Relaxed structures: Pm-3n Nb3Sn(100) on P6/mmm BaAg5(11-21)

2 cells of Nb3Sn(100) on 1 of BaAg5(11-21), with [01-1] along [1-213]; the film is strained by +1.9% and −4.7% in the plane and +1.4% along its normal. The learned potential PET-MAD placed the film on the substrate, for up to three pairs of terminations. DFT then relaxed up to 6 Å on each side of the interface, with the rest of the substrate held and the rest of the film rigid, and the same atoms of each slab alone.

The interface (25 Ag, 5 Ba, 30 Nb and 10 Sn atoms), relaxed in r2SCAN+rVV10:
70
Lattice="7.3856 0 0 -0.4945 7.369 0 0 0 38.4" pbc="T T F"
Ag 0.404 6.526 6.798
Ba 2.898 4.193 7.392
Ag 3.088 0.506 7.731
Ag 0.523 1.746 7.681
Ag 6.59 4.251 7.731
Ag 5.182 6.731 7.679
Ag 5.353 1.898 8.835
Ag 2.847 2.029 10.098
Ag 0.277 3.178 10.118
Ag 5.06 4.393 10.1
Ba 0.038 6.87 10.115
Ag 3.739 6.88 10.121
Ag 2.535 4.533 11.311
Ag 1.396 2.148 12.543
Ba 5.089 2.148 12.543
Ag 0 4.604 12.543
Ag 4.841 5.833 12.543
Ag 2.297 7.061 12.543
Ag -0.256 7.15 13.75
Ag -0.048 2.331 14.899
Ag 4.526 7.213 14.945
Ag 2.509 1.171 15.015
Ag 5.956 4.784 14.954
Ba 2.155 4.827 15.146
Ag 4.763 2.46 16.074
Ba -0.462 7.343 17.339
Ag 3.704 0.128 17.395
Ag 7.061 3.54 17.388
Ag 4.537 4.929 17.393
Ag 2.557 2.735 17.87
Sn 5.2 1.611 19.726
Sn 1.255 5.286 19.733
Nb 5.879 4.414 19.892
Nb 3.984 6.183 19.887
Nb 2.456 0.695 19.964
Nb 0.538 2.51 19.96
Nb 3.228 3.453 20.942
Nb 6.662 7.128 20.98
Nb 4.311 0.677 22.457
Sn 1.493 1.61 22.517
Nb 6.044 2.546 22.469
Nb 0.369 4.36 22.456
Sn 4.934 5.293 22.493
Nb 2.117 6.215 22.475
Nb 3.214 3.452 23.827
Nb 6.654 7.138 23.831
Nb 2.444 0.703 25.129
Sn 5.175 1.604 25.129
Nb 0.523 2.502 25.129
Nb 5.89 4.388 25.129
Sn 1.235 5.289 25.129
Nb 3.969 6.187 25.129
Nb 3.206 3.446 26.433
Nb 6.652 7.13 26.433
Sn 1.486 1.602 27.735
Sn 4.931 5.286 27.735
Nb 4.316 0.68 27.85
Nb 6.038 2.524 27.852
Nb 0.376 4.364 27.85
Nb 2.099 6.208 27.852
Nb 3.206 3.446 29.21
Nb 6.652 7.131 29.21
Nb 2.402 0.743 30.371
Nb 0.567 2.462 30.37
Nb 5.848 4.427 30.371
Nb 4.012 6.146 30.37
Sn 5.174 1.602 30.678
Sn 1.234 5.287 30.678
Nb 3.203 3.443 31.658
Nb 6.648 7.128 31.658

The strained slab of Pm-3n Nb3Sn(100) alone (30 Nb and 10 Sn atoms), relaxed in r2SCAN+rVV10:
40
Lattice="7.3856 0 0 -0.4945 7.369 0 0 0 25.6" pbc="T T F"
Sn 5.185 1.617 6.806
Sn 1.244 5.302 6.806
Nb 2.421 0.749 7.095
Nb 0.563 2.486 7.097
Nb 5.867 4.432 7.097
Nb 4.007 6.172 7.099
Nb 3.216 3.461 8.087
Nb 6.662 7.146 8.087
Nb 4.316 0.688 9.583
Nb 6.058 2.549 9.578
Nb 0.377 4.372 9.583
Nb 2.117 6.234 9.578
Sn 1.495 1.619 9.659
Sn 4.94 5.303 9.659
Nb 3.217 3.463 10.96
Nb 6.662 7.147 10.96
Nb 2.456 0.721 12.253
Sn 5.187 1.622 12.253
Nb 0.535 2.52 12.253
Nb 5.902 4.405 12.253
Sn 1.247 5.306 12.253
Nb 3.981 6.204 12.253
Nb 3.218 3.463 13.557
Nb 6.664 7.148 13.557
Sn 1.498 1.619 14.859
Sn 4.943 5.303 14.859
Nb 4.328 0.697 14.974
Nb 6.05 2.541 14.976
Nb 0.388 4.382 14.974
Nb 2.11 6.226 14.976
Nb 3.218 3.463 16.334
Nb 6.664 7.148 16.334
Nb 2.414 0.76 17.494
Nb 0.579 2.479 17.494
Nb 5.86 4.445 17.494
Nb 4.024 6.163 17.494
Sn 5.186 1.62 17.802
Sn 1.246 5.304 17.802
Nb 3.215 3.46 18.781
Nb 6.66 7.145 18.781

The interface (25 Ag, 5 Ba, 30 Nb and 10 Sn atoms), relaxed in r2SCAN+rVV10:
70
Lattice="7.3856 0 0 -0.4945 7.369 0 0 0 38.4" pbc="T T F"
Ag 0.404 6.526 7.098
Ba 2.898 4.193 7.692
Ag 3.088 0.506 8.031
Ag 0.523 1.746 7.982
Ag 6.59 4.251 8.032
Ag 5.182 6.731 7.979
Ag 5.353 1.898 9.135
Ag 2.847 2.029 10.398
Ag 0.277 3.178 10.418
Ag 5.06 4.393 10.4
Ba 0.038 6.87 10.415
Ag 3.739 6.88 10.421
Ag 2.535 4.533 11.611
Ag 1.396 2.148 12.843
Ba 5.089 2.148 12.843
Ag 0 4.604 12.843
Ag 4.841 5.833 12.843
Ag 2.297 7.061 12.843
Ag -0.252 7.142 14.05
Ag 2.534 1.112 15.324
Ag -0.015 2.34 15.258
Ba 2.312 4.743 15.269
Ag 5.949 4.764 15.323
Ag 4.553 7.225 15.258
Ag 4.812 2.404 16.428
Ba -0.406 7.283 17.533
Ag 3.812 0.026 17.77
Ag 7.117 3.562 17.767
Ag 2.337 2.612 17.893
Ag 4.437 4.859 17.891
Nb 1.648 5.361 19.034
Nb 4.871 2.352 19.273
Sn 2.845 0.663 20.418
Sn 6.419 4.489 20.418
Nb -0.024 1.723 20.575
Nb 5.177 7.277 20.582
Nb 1.858 3.41 20.708
Nb 3.611 5.29 20.704
Nb 0.747 6.209 21.79
Nb 4.681 2.531 21.855
Sn 6.66 0.682 23.223
Nb 2 1.591 23.208
Nb -0.031 3.484 23.156
Nb 5.439 5.271 23.207
Nb 3.417 7.169 23.156
Sn 2.69 4.394 23.289
Nb 4.695 2.517 24.48
Nb 0.716 6.238 24.477
Sn 2.959 0.688 25.872
Nb 0.129 1.609 25.875
Nb 1.848 3.448 25.872
Sn 6.405 4.372 25.872
Nb 3.574 5.294 25.875
Nb 5.293 7.133 25.872
Nb 4.68 2.529 27.262
Nb 0.74 6.214 27.262
Sn 6.65 0.686 28.45
Sn 2.71 4.371 28.45
Nb 1.993 1.588 28.576
Nb -0.017 3.468 28.575
Nb 5.438 5.273 28.576
Nb 3.429 7.152 28.575
Nb 4.679 2.526 29.946
Nb 0.739 6.21 29.946
Nb 0.073 1.554 31.024
Nb 1.903 3.503 31.024
Nb 3.519 5.238 31.024
Nb 5.348 7.188 31.024
Sn 2.956 0.684 31.311
Sn 6.402 4.368 31.311

The strained slab of Pm-3n Nb3Sn(100) alone (30 Nb and 10 Sn atoms), relaxed in r2SCAN+rVV10:
40
Lattice="7.3856 0 0 -0.4945 7.369 0 0 0 25.6" pbc="T T F"
Nb 3.924 3.239 6.776
Nb 1.422 5.578 6.777
Sn 2.92 0.724 7.815
Sn 6.366 4.408 7.815
Nb 0.033 1.587 8.105
Nb 5.313 7.23 8.104
Nb 1.778 3.451 8.312
Nb 3.567 5.365 8.311
Nb 4.693 2.519 9.265
Nb 0.653 6.297 9.266
Nb 1.96 1.607 10.685
Nb -0.073 3.509 10.684
Nb 5.42 5.306 10.684
Nb 3.386 7.208 10.684
Sn 6.613 0.723 10.765
Sn 2.674 4.408 10.825
Nb 4.634 2.573 11.977
Nb 0.712 6.241 11.977
Sn 2.921 0.722 13.378
Nb 0.09 1.644 13.38
Nb 1.809 3.483 13.377
Sn 6.367 4.407 13.378
Nb 3.536 5.329 13.38
Nb 5.255 7.168 13.377
Nb 4.642 2.564 14.768
Nb 0.702 6.249 14.768
Sn 6.612 0.721 15.955
Sn 2.672 4.406 15.955
Nb 1.954 1.623 16.081
Nb -0.055 3.503 16.08
Nb 5.4 5.308 16.081
Nb 3.39 7.187 16.08
Nb 4.641 2.561 17.451
Nb 0.701 6.245 17.451
Nb 0.035 1.588 18.529
Nb 1.864 3.538 18.529
Nb 3.48 5.273 18.529
Nb 5.31 7.223 18.529
Sn 2.918 0.719 18.817
Sn 6.364 4.403 18.817

The interface (25 Ag, 5 Ba, 30 Nb and 10 Sn atoms), relaxed in r2SCAN+rVV10:
70
Lattice="7.3856 0 0 -0.4945 7.369 0 0 0 38.4" pbc="T T F"
Ba 5.581 1.683 6.967
Ag 0.673 4.143 7.134
Ag 2.801 6.421 7.136
Ag 1.939 1.661 7.213
Ag 5.361 5.323 7.213
Ag 0.287 6.636 8.343
Ag 3.078 0.578 9.563
Ag 0.469 1.773 9.589
Ba 2.823 4.265 9.581
Ag 6.521 4.26 9.566
Ag 5.154 6.783 9.589
Ag 5.317 1.931 10.767
Ag 2.792 1.994 12.013
Ag 0.247 3.222 12.013
Ag 5.089 4.45 12.013
Ba 0 6.907 12.013
Ag 3.693 6.907 12.013
Ag 2.519 4.553 13.171
Ag -0.078 4.624 14.385
Ag 2.277 7.143 14.385
Ag 1.319 2.157 14.462
Ag 4.833 5.914 14.461
Ba 5.097 2.144 14.568
Ag -0.269 7.167 15.676
Ba 2.346 4.721 16.595
Ag 2.571 1.002 16.922
Ag 6.076 4.751 16.921
Ag 0.106 2.285 17.1
Ag 4.63 7.122 17.1
Ag 4.618 2.604 18.073
Sn 6.489 0.862 19.528
Nb 3.714 0.023 19.639
Nb 1.808 1.811 19.621
Nb -0.244 3.687 19.639
Nb 5.231 5.469 19.62
Sn 2.5 4.594 19.78
Nb 0.514 6.454 20.736
Nb 4.504 2.722 20.865
Nb -0.088 1.828 22.236
Nb 5.088 7.363 22.238
Sn 2.745 0.895 22.256
Nb 1.638 3.635 22.313
Sn 6.21 4.6 22.256
Nb 3.401 5.521 22.312
Nb 4.479 2.746 23.625
Nb 0.549 6.421 23.616
Nb 3.721 0.001 24.921
Sn 6.452 0.902 24.92
Nb 1.8 1.8 24.921
Nb -0.219 3.685 24.921
Sn 2.512 4.586 24.92
Nb 5.245 5.484 24.921
Nb 4.483 2.743 26.225
Nb 0.543 6.428 26.225
Sn 2.763 0.899 27.526
Sn 6.208 4.583 27.526
Nb -0.07 1.821 27.643
Nb 1.652 3.662 27.641
Nb 3.375 5.506 27.643
Nb 5.098 7.346 27.641
Nb 4.483 2.743 29.002
Nb 0.543 6.428 29.002
Nb 3.679 0.04 30.162
Nb 1.843 1.759 30.162
Nb 7.124 3.725 30.162
Nb 5.289 5.444 30.162
Sn 6.451 0.9 30.47
Sn 2.511 4.584 30.47
Nb 4.48 2.741 31.449
Nb 0.54 6.425 31.449
